Relaxed structures: ZrTa2AlC2

In ZrTa2AlC2, every Ta atom was replaced by Nb or W. Each began in the structure of ZrTa2AlC2, and the atoms and the lattice relaxed within its symmetry.

ZrTa2AlC2 (P63/mmc), relaxed in BEEF-vdW (VASP):
{"group": "P6_3/mmc", "cell": {"a": 3.174, "c": 19.325}, "sites": [["Al", "2b", 0, 0, 0.25], ["C", "4f", "1/3", "2/3", 0.5752], ["Ta", "4f", "1/3", "2/3", 0.1359], ["Zr", "2a", 0, 0, 0]]}

ZrNb2AlC2 (P63/mmc), relaxed in BEEF-vdW (VASP):
{"group": "P6_3/mmc", "cell": {"a": 3.187, "c": 19.333}, "sites": [["Al", "2b", 0, 0, 0.25], ["C", "4f", "1/3", "2/3", 0.5749], ["Nb", "4f", "1/3", "2/3", 0.1354], ["Zr", "2a", 0, 0, 0]]}

ZrW2AlC2 (P63/mmc), relaxed in BEEF-vdW (VASP):
{"group": "P6_3/mmc", "cell": {"a": 3.092, "c": 19.148}, "sites": [["Al", "2b", 0, 0, 0.25], ["C", "4f", "1/3", "2/3", 0.5757], ["W", "4f", "1/3", "2/3", 0.1375], ["Zr", "2a", 0, 0, 0]]}

ZrW2AlC2 (P63/mmc), held on the lattice of ZrTa2AlC2, relaxed in r2SCAN (our DFT code):
{"group": "P6_3/mmc", "cell": {"a": 3.164, "c": 19.268}, "sites": [["Al", "2b", 0, 0, 0.25], ["C", "4f", "1/3", "2/3", 0.576], ["W", "4f", "1/3", "2/3", 0.136], ["Zr", "2a", 0, 0, 0]]}

ZrW2AlC2 (P63/mmc), held on the lattice of ZrTa2AlC2, relaxed in PBEsol (our DFT code):
{"group": "P6_3/mmc", "cell": {"a": 3.147, "c": 19.179}, "sites": [["Al", "2b", 0, 0, 0.25], ["C", "4f", "1/3", "2/3", 0.5758], ["W", "4f", "1/3", "2/3", 0.1355], ["Zr", "2a", 0, 0, 0]]}

ZrW2AlC2 (P63/mmc), held on the lattice of ZrTa2AlC2, relaxed in BEEF-vdW (VASP):
{"group": "P6_3/mmc", "cell": {"a": 3.174, "c": 19.325}, "sites": [["Al", "2b", 0, 0, 0.25], ["C", "4f", "1/3", "2/3", 0.5757], ["W", "4f", "1/3", "2/3", 0.1359], ["Zr", "2a", 0, 0, 0]]}
